Relaxed surfaces of AlNaK2H6 (Fm-3m)

Miller indices refer to the conventional cell with roughly a = 8.0 Å. A slab's termination, or an adsorbate's site, needn't be the most stable one. Unless it was free, the lattice is the bulk crystal's, which may come from another functional.

A (100) slab (3 Al, 18 H, 6 K and 3 Na atoms), relaxed in r2SCAN+rVV10 with the first 10 atoms held:
30
Lattice="5.6571 0 0 0 5.6571 0 0 0 25.7994" pbc="T T F"
H 2.829 2.829 11.78
K 2.829 0 12.019
K 0 2.829 12.019
H 0 0 12.258
Al 0 0 14.019
H 1.245 1.245 14.019
H 4.412 1.245 14.019
Na 2.829 2.829 14.019
H 1.245 4.412 14.019
H 4.412 4.412 14.019
H 0 0 7.688
K 2.829 0 8.079
K 0 2.829 8.079
H 2.829 2.829 8.233
Na 0 0 9.974
H 1.586 1.586 10.02
H 4.072 1.586 10.02
Al 2.829 2.829 10.016
H 1.586 4.072 10.02
H 4.072 4.072 10.02
H 0 0 15.803
K 2.829 0 16.057
K 0 2.829 16.057
H 2.829 2.829 16.14
Al 2.829 2.829 17.804
H 1.624 1.624 18.018
H 4.033 1.624 18.018
H 1.624 4.033 18.018
H 4.033 4.033 18.018
Na 0 0 18.213

A (111) slab (6 Al, 36 H, 12 K and 6 Na atoms), relaxed in r2SCAN+rVV10:
60
Lattice="5.6571 0 0 0 9.7985 0 0 0 29.4171" pbc="T T F"
Na 0 3.267 8.019
H 1.59 4.161 8.945
H 4.067 4.161 8.945
H 0 1.47 9.041
K 0 6.721 9.025
K 2.829 1.432 9.113
H 2.829 6.327 9.05
H 1.252 9.099 9.148
H 4.405 9.099 9.148
Al 2.829 4.909 9.991
Al 0 9.791 10.088
H 2.829 3.436 10.987
H 1.228 0.766 11.121
H 4.429 0.766 11.121
H 1.564 5.571 11.056
H 4.093 5.571 11.056
K 2.829 8.148 11.146
H 0 8.379 11.169
K 0 3.268 11.287
Na 2.829 1.629 12.434
Na 0 6.534 12.41
K 2.829 4.911 13.525
K 0 9.788 13.548
H 1.246 2.557 13.69
H 4.411 2.557 13.69
H 0 4.704 13.694
H 1.584 7.438 13.696
H 4.073 7.438 13.696
H 2.829 9.604 13.694
Al 0 3.266 14.709
Al 2.829 8.165 14.709
H 0 1.829 15.723
H 1.246 3.975 15.728
H 4.411 3.975 15.728
H 2.829 6.726 15.723
H 1.584 8.893 15.721
H 4.073 8.893 15.721
K 2.829 1.621 15.892
K 0 6.543 15.869
Na 2.829 4.904 16.983
Na 0 9.796 17.007
K 0 3.264 18.13
H 0 7.952 18.248
H 1.228 5.766 18.296
H 4.429 5.766 18.296
K 2.829 8.183 18.271
H 1.564 0.961 18.362
H 4.093 0.961 18.362
H 2.829 3.096 18.43
Al 0 6.539 19.329
Al 2.829 1.623 19.427
K 2.829 5.1 20.304
H 1.252 7.232 20.27
H 4.405 7.232 20.27
H 2.829 0.206 20.367
H 0 5.062 20.376
K 0 9.61 20.392
H 1.59 2.372 20.472
H 4.067 2.372 20.472
Na 0 3.265 21.398

A (110) slab (4 Al, 24 H, 8 K and 4 Na atoms), relaxed in r2SCAN+rVV10:
40
Lattice="5.6571 0 0 0 8.0004 0 0 0 26.5364" pbc="T T F"
H 1.291 0 7.913
H 4.366 0 7.913
Al 0 0 8.989
K 2.829 1.76 9.05
K 2.829 6.24 9.05
H 0 1.828 9.091
Na 0 4 9.141
H 0 6.172 9.091
H 1.217 0 10.348
H 4.44 0 10.348
H 1.619 4 10.516
H 4.039 4 10.516
H 2.829 2.245 11.805
Al 2.829 4 11.791
H 2.829 5.756 11.805
Na 2.829 0 11.917
K 0 1.961 11.855
K 0 6.039 11.855
H 1.575 4 13.029
H 4.082 4 13.029
H 1.254 0 13.508
H 4.403 0 13.508
Na 0 4 14.619
Al 0 0 14.745
H 0 1.756 14.732
K 2.829 2.039 14.682
K 2.829 5.961 14.682
H 0 6.245 14.732
H 1.21 0 16.021
H 4.447 0 16.021
H 1.611 4 16.188
H 4.046 4 16.188
Na 2.829 0 17.395
H 2.829 2.172 17.446
H 2.829 5.829 17.446
K 0 2.24 17.487
Al 2.829 4 17.548
K 0 5.76 17.487
H 1.537 4 18.624
H 4.12 4 18.624

A (210) slab (6 Al, 36 H, 12 K and 6 Na atoms), relaxed in r2SCAN+rVV10 with the first 24 atoms held:
60
Lattice="8.0004 0 0 -4.0002 8.9447 0 0 0 26.8676" pbc="T T F"
H 0 7.943 11.358
H 4 5.153 11.932
K 2 0.894 12.039
K 6 0.894 12.039
H 0 5.581 12.146
H 4 2.79 12.719
H -1.761 7.156 12.933
Al 0 7.156 12.933
H 1.761 7.156 12.933
Na 4 7.156 12.933
H 0 2.577 13.147
H 0 8.731 13.721
K -2 4.472 13.828
K 2 4.472 13.828
H 0 0.214 13.934
H 0 6.368 14.508
Al 0 1.789 14.722
H 1.761 1.789 14.722
Na 4 1.789 14.722
H 6.239 1.789 14.722
H 4 6.154 14.936
H 0 3.364 15.51
K -2 8.05 15.617
K 2 8.05 15.617
H 0 1.019 7.868
K 1.864 2.74 8.62
K 6.137 2.74 8.62
H 4 7.442 8.609
H 0 4.679 9.101
Al 0 0.041 9.288
H 1.831 0.087 9.365
H 6.17 0.087 9.365
H 4 4.319 9.541
Na 0 8.925 9.459
H 0 1.598 10.212
K -2.131 6.27 10.204
K 2.131 6.27 10.204
H 4 1.997 10.299
H 4 8.209 10.928
H 2.251 3.564 11.144
Al 4 3.576 11.138
H 5.75 3.564 11.144
Na 0 3.655 11.161
H 4 3.768 15.648
H 0 1.033 16.344
H -2.198 5.309 16.437
H 2.198 5.309 16.437
Al 4 5.349 16.521
Na 0 5.532 16.541
H 4 0.833 16.639
H 4 6.919 17.178
K 2.126 2.731 17.359
K 5.874 2.731 17.359
H 0 7.43 17.817
H 4 4.468 17.975
Al 4 0.121 18.15
H 2.206 0.115 18.17
H 5.794 0.115 18.17
Na 4 8.601 18.321
H 4 1.363 19.223
